Relaxed structures from a DFT study of an N dangling bond (backed by two Si and one Al) near the interface of Si3N4 on the polar faces of Al0.25Ga0.75N

They can include metastable forms and reference structures, such as a clean host or a free molecule. Learned potentials proposed many of the starting structures, and made any amorphous part.

A reaction's end (Al20Ga55H22N146Si50, net moment 1 μB), relaxed in HSE06:
293
Lattice="11.4786 0 0 -0.4415 11.4701 0 -0.3003 -0.2072 23.7841" pbc="T T T"
H 7.296 10.318 0.021
N 10.196 1.202 0.474
N 0.036 6.632 0.533
N 9.171 4.41 0.678
N 6.989 1.982 0.801
N 3.827 2.716 0.832
N 0.748 3.524 0.835
N 6.086 5.027 0.764
N 2.121 8.902 0.845
N 10.561 9.683 0.828
N 4.302 11.078 0.772
N 8.303 7.374 0.92
N 5.242 8.043 0.914
N 1.634 0.417 0.956
N 3.097 5.808 0.96
N 7.47 10.422 1.008
Ga 8.741 2.499 1.243
Ga 10.138 7.859 1.335
Al 9.25 10.971 1.32
Ga 6.536 0.276 1.422
Ga 3.36 0.895 1.437
Al 0.404 1.68 1.356
Ga 5.684 3.192 1.397
Ga 10.95 4.874 1.394
Ga 7.831 5.575 1.441
Ga 1.785 7.053 1.374
Al 0.837 10.191 1.424
Ga 2.576 4.097 1.457
Al 4.76 6.27 1.453
Ga 6.986 8.633 1.544
Ga 3.898 9.331 1.496
N 9.228 10.939 3.236
N 0.358 1.759 3.272
N 8.792 2.518 3.252
N 10.963 4.849 3.307
N 10.102 7.843 3.294
N 0.86 10.079 3.331
N 6.526 0.207 3.37
N 3.492 0.957 3.382
N 5.66 3.324 3.356
N 2.573 4.058 3.404
N 7.824 5.55 3.365
N 4.825 6.332 3.373
N 1.731 7.115 3.37
N 3.896 9.324 3.42
N 6.947 8.615 3.452
Ga 1.686 0.449 3.919
Ga 10.098 1.244 3.941
Ga 6.997 2.015 3.925
Ga 9.202 4.289 3.949
Al 3.04 5.833 3.92
Ga 10.547 9.649 3.933
Ga 3.901 2.757 3.988
Ga 0.802 3.523 3.965
Al 6.087 5.059 3.973
Ga -0.034 6.61 3.994
Ga 8.33 7.344 3.977
Al 5.214 8.082 4.014
Al 2.137 8.856 3.998
Ga 7.453 10.437 3.969
Ga 4.344 11.146 4.034
N 2.999 5.848 5.848
N 1.695 0.463 5.893
N 10.1 1.229 5.893
N 6.989 1.961 5.897
N 3.894 2.753 5.93
N 0.774 3.546 5.92
N 9.253 4.303 5.899
N 6.107 5.048 5.858
N -0.031 6.561 5.944
N 8.336 7.363 5.913
N 5.192 8.133 5.892
N 2.163 8.855 5.898
N 10.537 9.653 5.883
N 7.425 10.458 5.919
N 4.369 11.133 5.983
Al 6.548 0.215 6.528
Ga 8.765 2.501 6.508
Ga 5.669 3.262 6.525
Ga 2.569 4.056 6.519
Al 10.984 4.804 6.524
Ga 7.875 5.561 6.494
Ga 4.773 6.326 6.515
Al 1.722 7.099 6.495
Ga 10.113 7.876 6.535
Ga 6.976 8.648 6.503
Al 3.893 9.369 6.522
Ga 9.213 10.919 6.543
Ga 3.454 0.965 6.566
Ga 0.388 1.74 6.559
Ga 0.833 10.148 6.552
N 6.541 0.218 8.43
N 8.764 2.504 8.448
N 10.994 4.792 8.421
N 7.83 5.556 8.43
N 1.727 7.101 8.385
N 6.947 8.631 8.446
N 3.919 9.334 8.408
N 3.426 1.003 8.528
N 0.421 1.703 8.531
N 5.633 3.29 8.481
N 2.611 4.015 8.48
N 4.828 6.324 8.476
N 10.105 7.912 8.476
N 0.847 10.192 8.524
N 9.216 10.917 8.494
Ga 9.2 4.311 9.024
Al 6.107 5.039 9.04
Ga -0.037 6.606 9.029
Ga 8.312 7.363 9.014
Al 5.219 8.106 9.03
Ga 10.092 1.237 9.108
Ga 6.984 2.003 9.074
Al 3.899 2.764 9.09
Ga 0.846 3.519 9.132
Ga 3.022 5.822 9.09
Ga 2.16 8.863 9.127
Ga 7.432 10.412 9.081
Ga 4.315 11.13 9.071
Al 1.72 0.452 9.173
Ga 10.561 9.694 9.192
N 9.194 4.311 10.95
N 6.128 5.007 10.936
N 8.336 7.38 10.924
N 5.21 8.105 10.913
N 7.042 1.99 11.039
N 3.907 2.783 10.988
N 2.974 5.849 11.043
N -0.019 6.64 10.951
N 7.438 10.413 11.046
N 4.275 11.042 11.002
N 1.689 0.447 11.099
N 10.073 1.297 11.054
N 0.828 3.503 11.134
N 2.169 8.809 11.087
N 10.55 9.75 11.213
Ga 10.965 4.866 11.525
Ga 4.789 6.298 11.527
Ga 6.472 0.176 11.566
Al 0.36 1.71 11.649
Al 8.785 2.575 11.571
Ga 5.675 3.231 11.598
Ga 7.862 5.618 11.568
Ga 10.091 7.895 11.603
Ga 6.976 8.601 11.558
Ga 3.487 0.974 11.69
Al 1.669 7.071 11.697
Al 3.909 9.246 11.704
Ga 2.617 4.068 11.775
Ga 9.134 11.028 11.758
Ga 0.93 10.101 11.876
H 0.234 1.525 13.228
H 3.709 1.245 13.255
N 6.187 0.122 13.41
N 8.915 2.933 13.383
N 10.743 5.182 13.448
N 5.12 6.032 13.447
N 6.938 8.261 13.445
H 4.056 10.695 13.419
N 8.02 5.746 13.502
N 9.941 7.788 13.492
N 3.945 8.307 13.47
H 3.314 10.545 13.457
N 1.332 7.082 13.558
N 5.611 3.137 13.748
N 2.978 4.32 13.665
N 9.042 0.002 13.819
N 1.499 9.726 13.833
H 6.583 3.41 13.928
H -0.064 4.524 13.87
Si 9.117 4.549 13.93
Si 8.35 7.397 14.01
Si -0.265 6.817 14.115
Si 5.444 7.633 14.05
H 0.463 2.659 14.299
Si 4.574 4.577 14.252
Si 2.375 8.245 14.309
H 9.343 10.986 14.374
Si 5.676 1.386 14.482
Si 6.984 11.204 14.506
Si 8.862 1.723 14.578
N 0.564 3.406 14.997
Si 2.174 3.934 15.128
Si 0.889 10.559 15.118
N 7.303 1.391 15.214
N 1.547 0.772 15.362
N 10.666 10.652 15.538
N 9.197 4.302 15.597
N 3.368 2.762 15.697
N 8.435 7.84 15.716
N 4.685 0.508 15.761
N 10.134 1.842 15.757
N 5.667 7.652 15.755
N 6.582 10.177 15.783
N -0.416 6.779 15.869
Si 10.626 3.465 16.021
N 4.711 4.836 15.966
N 2.785 8.021 16.027
Si -0.074 0.803 16.132
Si 3.036 1.189 16.119
H 9.025 5.088 16.209
N 1.942 5.264 16.263
Si 7.013 8.586 16.293
Si 4.354 7.936 16.749
Si 9.781 7.575 16.751
N 1.261 10.006 16.762
Si 5.261 10.871 16.766
H 6.415 2.07 16.946
Si 4.524 3.345 16.86
Si 0.479 5.759 17.008
Si 3.435 5.403 17.069
Si -0.386 10.196 17.156
Si 2.491 9.151 17.447
N 4.221 9.587 17.363
N 11.065 4.218 17.466
N 5.682 2.368 17.595
H 6.797 6.048 17.704
N 2.593 1.367 17.767
N 10.271 8.912 17.788
N -0.147 0.315 17.86
N 9.386 6.427 17.95
N 6.828 0.12 18.033
N 4.058 6.706 17.962
N 7.062 8.77 18.008
N 3.482 4.01 18.067
H 2.051 0.618 18.17
N 0.59 6.753 18.442
H 8.739 2.145 18.521
Si 7.917 5.99 18.659
Si 7.354 10.363 18.731
Si 2.664 2.728 18.796
Si 10.055 3.893 18.903
Si 5.893 1.278 19.016
N 9.646 2.212 18.972
N 8.347 4.428 19.205
Si 10.557 6.515 19.23
N 2.105 8.842 19.19
Si 10.358 0.687 19.272
N 8.965 10.677 19.35
Si 10.093 9.298 19.488
Si 6.49 8.127 19.573
Si 4.266 6.281 19.68
N 4.971 -0.066 19.816
N 1.293 3.03 19.824
Si 1.593 7.266 19.79
N 10.925 4.98 19.931
N 3.809 2.292 19.976
N 5.415 4.904 20.033
N 2.553 5.861 20.126
N 7.486 6.863 20.106
N 4.885 7.929 20.13
N 6.389 2.481 20.233
N 9.885 7.776 20.173
N 6.632 9.755 20.173
Si 7.098 4.05 20.3
N 2.13 0.32 20.353
N -0.036 9.89 20.433
Si 1.71 10.063 20.422
Si 1.118 4.659 20.468
Si 4.886 3.365 20.615
Si 3.762 0.731 20.657
Si 4.774 9.741 20.656
Si 1.12 1.599 20.905
H -0.393 10.704 20.947
N 10.981 0.936 20.997
Si 8.681 7.374 21.323
H 0.14 8.222 21.349
N 0.686 7.363 21.401
N 3.131 9.892 21.521
Si 7.254 10.091 21.77
N 8.368 0.275 22.022
N 7.34 4.322 22.037
N 0.765 4.827 22.181
N 9.537 6.029 22.214
N 8.19 8.742 22.179
H 7.563 0.825 22.338
N 4.057 0.941 22.333
N 4.498 3.643 22.269
N 5.523 10.15 22.257
Si 9.805 1.253 22.377
N 1.659 2.296 22.393
N 10.101 3.033 22.383
H 5.455 6.138 22.393
Si -0.176 6.238 22.494
Si 8.951 4.404 22.69
Si 5.755 4.748 22.793
Si 4.044 10.829 22.807
Si 3.412 2.412 22.896
Si 0.361 3.348 22.895
H 1.889 8.684 23.61
H 10.214 9.458 23.59
H 7.95 7.332 23.695
H 4.972 7.889 23.679

A reaction's end (Al20Ga55H22N146Si50, net moment 1 μB), relaxed in HSE06:
293
Lattice="11.4786 0 0 -0.4415 11.4701 0 -0.3003 -0.2072 23.7841" pbc="T T T"
H 7.274 10.325 0.025
N 10.196 1.197 0.481
N 0.042 6.625 0.527
N 9.172 4.402 0.679
N 6.99 1.976 0.8
N 3.832 2.71 0.829
N 0.751 3.518 0.834
N 6.085 5.022 0.758
N 2.122 8.898 0.844
N 10.561 9.678 0.826
N 4.304 11.073 0.773
N 8.303 7.369 0.917
N 5.242 8.039 0.914
N 1.634 0.413 0.957
N 3.099 5.803 0.959
N 7.467 10.419 1.01
Ga 8.741 2.495 1.247
Ga 10.14 7.853 1.328
Al 9.248 10.965 1.32
Ga 6.535 0.273 1.428
Ga 3.361 0.89 1.435
Al 0.404 1.676 1.358
Ga 5.686 3.188 1.396
Ga 10.952 4.869 1.389
Ga 7.83 5.57 1.437
Ga 1.786 7.048 1.371
Al 0.836 10.187 1.423
Ga 2.579 4.091 1.454
Al 4.762 6.265 1.451
Ga 6.986 8.627 1.544
Ga 3.899 9.326 1.496
N 9.224 10.936 3.236
N 0.355 1.756 3.272
N 8.789 2.515 3.253
N 10.962 4.846 3.303
N 10.1 7.839 3.289
N 0.858 10.075 3.329
N 6.523 0.205 3.374
N 3.491 0.954 3.381
N 5.659 3.321 3.354
N 2.573 4.053 3.401
N 7.822 5.546 3.361
N 4.824 6.328 3.372
N 1.731 7.112 3.368
N 3.895 9.32 3.42
N 6.945 8.612 3.451
Ga 1.684 0.446 3.915
Ga 10.095 1.241 3.94
Ga 6.994 2.013 3.928
Ga 9.2 4.287 3.946
Al 3.039 5.829 3.916
Ga 10.543 9.645 3.928
Ga 3.901 2.755 3.986
Ga 0.801 3.521 3.961
Al 6.085 5.055 3.972
Ga -0.036 6.607 3.988
Ga 8.328 7.34 3.974
Al 5.213 8.078 4.014
Al 2.136 8.853 3.996
Ga 7.45 10.433 3.969
Ga 4.341 11.142 4.035
N 2.995 5.844 5.845
N 1.691 0.462 5.888
N 10.093 1.228 5.891
N 6.983 1.96 5.899
N 3.891 2.751 5.928
N 0.771 3.546 5.915
N 9.248 4.303 5.896
N 6.103 5.044 5.857
N -0.035 6.561 5.938
N 8.331 7.362 5.91
N 5.188 8.13 5.893
N 2.161 8.853 5.897
N 10.531 9.652 5.879
N 7.418 10.456 5.92
N 4.365 11.13 5.985
Al 6.544 0.214 6.53
Ga 8.758 2.501 6.507
Ga 5.664 3.26 6.531
Ga 2.566 4.053 6.518
Al 10.98 4.804 6.518
Ga 7.869 5.56 6.493
Ga 4.769 6.322 6.513
Al 1.719 7.095 6.488
Ga 10.109 7.875 6.529
Ga 6.971 8.645 6.503
Al 3.89 9.366 6.524
Ga 0.827 10.147 6.544
Ga 9.207 10.917 6.54
Ga 3.449 0.965 6.562
Ga 0.382 1.739 6.551
N 6.532 0.219 8.434
N 8.753 2.506 8.448
N 10.989 4.796 8.413
N 7.821 5.558 8.428
N 1.722 7.1 8.379
N 6.939 8.63 8.448
N 3.917 9.333 8.415
N 3.419 1.002 8.523
N 0.413 1.704 8.519
N 5.627 3.287 8.489
N 2.608 4.011 8.479
N 4.821 6.319 8.473
N 10.1 7.913 8.47
N 0.84 10.193 8.514
N 9.205 10.916 8.49
Ga 9.195 4.316 9.018
Al 6.1 5.038 9.046
Ga -0.043 6.609 9.022
Ga 8.308 7.364 9.013
Al 5.217 8.093 9.029
Ga 10.084 1.238 9.097
Ga 6.978 2.001 9.086
Al 3.892 2.76 9.1
Ga 0.839 3.519 9.123
Ga 3.016 5.819 9.089
Ga 2.147 8.862 9.109
Ga 7.421 10.412 9.084
Ga 4.307 11.137 9.067
Al 1.711 0.456 9.161
Ga 10.554 9.696 9.186
N 9.192 4.324 10.939
N 6.12 5.008 10.941
N -0.023 6.653 10.944
N 8.335 7.388 10.921
N 5.203 8.09 10.919
N 10.062 1.301 11.036
N 3.898 2.767 10.999
N 2.957 5.849 11.038
N 7.423 10.416 11.048
N 4.264 11.053 11.01
N 1.675 0.455 11.077
N 7.037 1.986 11.059
N 0.815 3.504 11.118
N 2.167 8.818 11.079
N 10.547 9.758 11.201
Ga 10.966 4.875 11.517
Ga 6.461 0.173 11.597
Al 0.346 1.715 11.634
Al 8.789 2.589 11.56
Ga 5.666 3.234 11.61
Ga 7.856 5.626 11.57
Ga 4.774 6.277 11.559
Ga 10.09 7.906 11.603
Ga 6.977 8.6 11.565
Al 3.916 9.271 11.597
Ga 3.46 0.968 11.707
Al 1.662 7.083 11.677
Ga 9.129 11.034 11.745
Ga 2.598 4.06 11.776
Ga 0.924 10.128 11.87
H 0.219 1.515 13.207
H 3.652 1.098 13.285
N 6.114 0.052 13.444
N 8.969 2.963 13.362
N 10.794 5.221 13.437
N 8.065 5.771 13.482
N 4.997 6.113 13.461
N 1.38 7.181 13.549
N 9.973 7.822 13.497
N 6.966 8.284 13.455
N 4.034 8.71 13.556
N 5.601 3.158 13.727
N 2.951 4.272 13.652
N 9.045 0.012 13.788
N 1.504 9.858 13.825
H 6.563 3.46 13.92
H -0.026 4.551 13.871
Si 9.159 4.585 13.914
H 4.255 9.64 13.941
Si 8.381 7.408 14.005
Si 5.47 7.627 14.042
Si -0.226 6.853 14.113
Si 4.543 4.654 14.209
H 0.431 2.652 14.311
Si 2.349 8.387 14.319
H 9.337 10.982 14.345
Si 5.727 1.418 14.456
Si 8.883 1.743 14.537
Si 6.99 11.201 14.495
N 0.53 3.429 14.974
N 7.331 1.412 15.147
Si 2.164 3.888 15.112
Si 0.858 10.667 15.131
N 1.337 0.89 15.396
H 2.925 11.232 15.366
N 9.208 4.347 15.58
N 10.61 10.63 15.563
N 3.335 2.679 15.677
N 8.456 7.822 15.721
N 10.056 1.87 15.794
N 5.674 7.673 15.752
N 6.654 10.186 15.806
N 4.893 0.636 15.887
N 4.688 4.783 15.939
N -0.387 6.787 15.867
Si 10.612 3.48 16.015
N 2.787 8.087 16.01
Si 2.91 1.115 16.091
Si -0.207 0.793 16.179
H 9.034 5.134 16.188
N 1.951 5.247 16.244
Si 7.041 8.578 16.297
Si 4.354 7.946 16.744
Si 4.499 3.28 16.816
Si 9.802 7.567 16.756
N 1.242 10.05 16.765
Si 5.373 10.871 16.827
H 6.469 2.112 16.977
Si 0.496 5.747 17
Si 3.446 5.365 17.051
Si -0.405 10.185 17.166
N 4.249 9.616 17.345
Si 2.501 9.21 17.431
N 11.067 4.208 17.467
N 5.698 2.363 17.598
H 6.812 6.045 17.699
N 2.589 1.306 17.771
N 10.28 8.893 17.812
N -0.199 0.295 17.888
N 9.403 6.415 17.949
N 4.054 6.69 17.933
N 3.477 3.966 18.037
N 7.073 8.767 18.014
N 6.893 0.128 18.08
H 2.04 0.575 18.196
N 0.602 6.74 18.437
H 8.754 2.129 18.527
Si 7.932 5.981 18.653
Si 2.668 2.687 18.778
Si 7.388 10.343 18.769
Si 10.063 3.878 18.909
Si 5.905 1.276 19.033
N 9.644 2.199 19.011
N 8.355 4.418 19.202
Si 10.572 6.498 19.231
N 2.117 8.848 19.173
Si 10.35 0.67 19.313
N 8.98 10.646 19.408
Si 10.114 9.276 19.512
Si 6.498 8.108 19.573
Si 4.271 6.269 19.657
N 4.989 -0.083 19.817
N 1.311 3.008 19.826
Si 1.609 7.259 19.772
N 10.94 4.963 19.931
N 3.833 2.267 19.952
N 5.419 4.896 20.016
N 2.565 5.849 20.109
N 7.497 6.847 20.104
N 4.888 7.913 20.113
N 6.4 2.478 20.239
N 9.901 7.752 20.184
N 6.639 9.729 20.189
Si 7.104 4.048 20.298
N 2.141 0.307 20.361
Si 1.725 10.05 20.425
Si 1.135 4.642 20.46
N -0.017 9.87 20.455
Si 4.889 3.359 20.602
Si 3.776 0.716 20.653
Si 4.787 9.725 20.661
Si 1.131 1.585 20.912
N 10.992 0.919 21.02
H -0.375 10.681 20.973
Si 8.692 7.353 21.327
N 0.708 7.348 21.393
H 0.166 8.21 21.351
N 3.145 9.878 21.522
Si 7.267 10.069 21.783
N 8.376 0.256 22.036
N 7.343 4.321 22.035
N 0.78 4.814 22.176
N 9.548 6.01 22.212
N 8.2 8.717 22.189
N 4.069 0.932 22.329
N 4.499 3.635 22.257
N 5.532 10.133 22.266
H 7.571 0.801 22.361
Si 9.812 1.242 22.391
N 1.669 2.284 22.397
N 10.106 3.022 22.387
H 5.45 6.129 22.384
Si -0.161 6.225 22.485
Si 8.955 4.393 22.69
Si 5.755 4.742 22.787
Si 4.053 10.82 22.808
Si 3.42 2.403 22.893
Si 0.368 3.338 22.894
H 1.891 8.68 23.609
H 10.213 9.454 23.589
H 7.949 7.334 23.693
H 4.972 7.885 23.679
